Relaxed point defects in CuHgAlMgTe4 (I-4)

Each is one defect in a periodic cell, named by the atoms that it adds and removes. Nearby atoms may have rearranged, and its site needn't be the most stable one. Unless it was free, the lattice is the bulk crystal's, which may come from another functional.

One interstitial H atom (Al6Cu6HHg6Mg6Te24, charge +1), loosely relaxed in r2SCAN:
49
Lattice="3.1563 -9.4688 -6.1816 3.1563 9.4688 -6.1816 9.4688 -3.1563 6.1816" pbc="T T T"
Al 6.317 -3.166 -9.277
Mg 9.549 -0.115 -9.171
Al 6.237 3.255 -9.166
Te 4.663 -4.535 -7.741
Te 7.897 -1.777 -7.697
Te 4.687 1.749 -7.704
Hg 6.487 -6.163 -6.386
Cu 9.468 -3.156 -6.182
Hg 6.322 0.013 -6.135
Hg 12.593 0.001 -6.122
Hg 6.321 6.285 -6.084
H 3.659 -8.602 -5.457
Te 8.091 -4.672 -4.613
Te 14.348 -4.711 -4.607
Te 4.545 -1.614 -4.644
Te 10.844 -1.622 -4.631
Te 8.09 1.627 -4.641
Te 4.532 4.67 -4.63
Te 4.789 -7.691 -4.445
Al 9.48 -6.321 -3.09
Mg 6.306 -3.132 -3.088
Mg 12.599 -3.138 -3.08
Al 3.149 0.008 -3.117
Al 9.464 0.006 -3.083
Mg 12.612 3.147 -3.11
Mg 6.328 3.153 -3.1
Al 9.465 6.283 -3.104
Te 11.046 -11.188 -1.573
Te 1.595 -1.457 -1.566
Te 4.803 1.363 -1.564
Te 7.86 -7.706 -1.534
Te 4.784 -4.884 -1.507
Te 11.083 -4.916 -1.541
Te 7.857 -1.396 -1.54
Te 11.089 1.4 -1.545
Te 7.84 4.924 -1.544
Cu 12.371 6.014 -0.286
Cu 6.318 -6.316 -0.001
Cu 12.623 -6.295 -0.004
Hg 9.469 -3.159 0.001
Cu 6.334 -0.003 -0.002
Cu 12.612 0 -0.011
Hg 9.447 3.141 -0.037
Te 11.235 -7.841 1.526
Te 7.711 -4.779 1.532
Te 4.947 -1.539 1.537
Te 11.229 -1.537 1.529
Te 7.709 1.542 1.533
Mg 9.477 -0.001 3.055

One interstitial H atom (Al6Cu6HHg6Mg6Te24, charge -1), loosely relaxed in r2SCAN:
49
Lattice="3.1563 -9.4688 -6.1816 3.1563 9.4688 -6.1816 9.4688 -3.1563 6.1816" pbc="T T T"
Al 5.72 -3.69 -9.651
Al 6.299 3.128 -9.27
Mg 9.403 -0.111 -9.183
Te 7.774 -1.974 -7.949
Te 4.71 1.667 -7.778
Te 4.678 -4.58 -7.396
Hg 6.445 -0.161 -6.354
Cu 9.394 -3.089 -6.305
Cu 3.207 3.076 -6.269
Cu 9.454 3.132 -6.179
Hg 6.319 6.334 -6.15
Hg 6.39 -6.378 -6.005
Cu 3.077 -3.105 -6.021
Te 14.346 -4.654 -4.727
Te 10.845 -1.626 -4.708
Te 8.051 1.559 -4.682
Te 4.589 4.601 -4.724
Te 4.547 -7.982 -4.601
Te 8.125 -4.642 -4.616
Te 4.58 -1.571 -4.612
Mg 12.584 -3.184 -3.15
Al 9.45 -6.31 -3.068
Mg 6.299 -3.159 -3.089
Al 3.168 0.007 -3.077
Al 9.48 -0.012 -3.122
Mg 6.329 3.133 -3.137
Mg 12.581 3.141 -3.042
Te 11.203 -11.109 -1.702
Te 7.823 4.98 -1.644
Te 7.83 -7.736 -1.545
Te 4.76 -4.928 -1.543
Te 11.095 -4.933 -1.522
Te 1.539 -1.392 -1.541
Te 7.864 -1.403 -1.547
Te 4.778 1.424 -1.538
Te 11.045 1.373 -1.517
Hg 9.525 -9.53 -0.073
Hg 9.39 3.253 -0.051
Hg 9.479 -3.159 0.024
Cu 6.32 0.009 -0.022
Te 7.702 -4.786 1.537
Te 11.278 -1.564 1.517
Te 4.925 -1.503 1.535
Te 7.663 1.6 1.512
Te 11.164 -7.879 1.597
H 10.969 1.648 1.944
Mg 9.753 0.347 2.914
Al 6.361 -3.102 3.066
Cu 9.444 -3.085 6.104

One interstitial H atom (Al16Cu16HHg16Mg16Te64, atomic moments summing to 0.7 μB), relaxed in r2SCAN:
129
Lattice="0 -12.6251 -12.3632 -12.6251 0 -12.3632 12.6251 0 -12.3632" pbc="T T T"
Te -1.597 -10.84 -32.423
Cu -3.171 -9.491 -30.893
Cu 3.147 -9.442 -30.884
Te -4.573 -11.029 -29.366
Te 1.763 -11.014 -29.37
Te -1.758 -7.938 -29.382
Al -3.161 -12.617 -27.817
Al 3.157 -12.622 -27.82
Mg 0 -9.473 -27.83
Al -3.154 -6.338 -27.836
Te -7.837 -11.244 -26.258
Te -1.525 -11.238 -26.266
Te 4.788 -11.231 -26.277
Te -4.791 -7.697 -26.26
Te 1.524 -7.703 -26.273
Te -1.499 -4.969 -26.298
Hg -3.168 -9.48 -24.77
Hg 3.154 -9.469 -24.765
Cu -0.002 -12.624 -24.711
Cu 6.303 -12.614 -24.714
Cu -6.324 -6.322 -24.706
Cu 0 -6.34 -24.702
Cu 12.166 -12.332 -24.285
H 11.125 -11.605 -23.331
Te -4.928 -11.07 -23.172
Te 1.395 -11.075 -23.184
Te 7.715 -11.061 -23.215
Te -1.414 -7.87 -23.177
Te 4.922 -7.865 -23.192
Te -7.731 -7.845 -23.166
Te -4.94 -4.79 -23.153
Te 1.444 -4.829 -23.18
Te -1.433 -1.855 -23.199
Te -11.171 -11.02 -23.113
Mg 9.721 -12.511 -21.888
Mg -3.168 -12.615 -21.633
Mg 3.157 -12.61 -21.635
Al -6.328 -9.459 -21.628
Al -0.004 -9.469 -21.631
Al 6.317 -9.479 -21.642
Al -12.612 -9.424 -21.597
Mg -3.151 -6.319 -21.625
Mg 3.195 -6.342 -21.62
Al 0.053 -3.273 -21.593
Al 6.304 -3.153 -21.632
Mg 3.17 -0.021 -21.605
Te -4.572 -1.671 -20.195
Te 4.694 -10.856 -20.073
Te -7.956 -10.837 -20.07
Te -1.643 -10.843 -20.076
Te -4.704 -8.071 -20.075
Te 1.631 -8.092 -20.075
Te 7.951 -8.093 -20.092
Te -10.988 -8.02 -20.057
Te -7.924 -4.481 -20.069
Te 4.689 -4.544 -20.069
Te 1.625 -1.792 -20.075
Te -1.628 -4.575 -20.042
Hg -6.332 -12.623 -18.587
Hg -0.012 -12.615 -18.581
Hg -6.319 -6.283 -18.58
Hg 0.004 -6.343 -18.555
Hg 6.322 -6.33 -18.591
Cu -3.175 -3.102 -18.575
Hg -6.278 -0.058 -18.629
Hg 0.004 -0.012 -18.57
Cu -3.178 -9.46 -18.531
Cu 3.165 -9.477 -18.524
Cu 3.153 -3.172 -18.519
Cu 9.458 -3.153 -18.526
Te -4.585 -11.004 -17.007
Te 1.742 -11 -16.997
Te -8.087 -7.881 -16.997
Te -1.795 -7.909 -16.991
Te 4.555 -7.921 -16.996
Te 1.748 -4.705 -16.988
Te 8.07 -4.711 -17
Te -10.893 -4.642 -16.959
Te -4.569 -4.645 -17.017
Te -8.101 -1.567 -16.973
Te -1.763 -1.607 -16.998
Te 4.548 -1.614 -17.002
Al -3.182 -12.621 -15.477
Mg 6.311 -9.472 -15.459
Mg -6.33 -9.438 -15.465
Mg 0.003 -9.427 -15.476
Al -3.172 -6.257 -15.467
Mg 6.306 -3.162 -15.468
Mg -6.342 -3.128 -15.451
Mg -0.004 -3.146 -15.452
Al 3.096 -12.609 -15.406
Al -9.487 -6.276 -15.443
Al 3.16 -6.306 -15.449
Te -1.596 -11.161 -13.956
Te 1.526 -7.681 -13.891
Te -4.833 -7.622 -13.93
Te -7.895 -4.865 -13.875
Te -1.527 -4.914 -13.894
Te 4.791 -4.925 -13.896
Te -4.792 -1.373 -13.893
Te 1.528 -1.378 -13.9
Te 7.82 -1.379 -13.91
Te -11.239 -1.209 -13.769
Hg 9.346 -3.309 -12.54
Hg -3.223 -9.382 -12.415
Hg 3.183 -9.448 -12.432
Hg -9.581 -3.072 -12.429
Hg -3.164 -3.143 -12.399
Hg 3.166 -3.146 -12.4
Cu -6.354 -6.258 -12.349
Cu 0.004 -6.292 -12.334
Cu -6.323 -0.005 -12.329
Te -1.398 -7.851 -10.82
Te -4.916 -4.757 -10.812
Te 1.404 -4.744 -10.811
Te -7.733 -1.555 -10.816
Te -1.409 -1.532 -10.814
Te 4.914 -1.531 -10.818
Mg -3.149 -6.306 -9.278
Mg 3.172 -6.261 -9.255
Al -0.005 -3.139 -9.268
Al 6.35 -3.102 -9.259
Te -1.634 -4.529 -7.718
Te -4.693 -1.764 -7.716
Te 1.624 -1.755 -7.716
Hg -0.004 -6.267 -6.178
Cu 3.15 -3.125 -6.144
Te -1.768 -1.608 -4.635
Mg 0.004 -3.072 -3.022
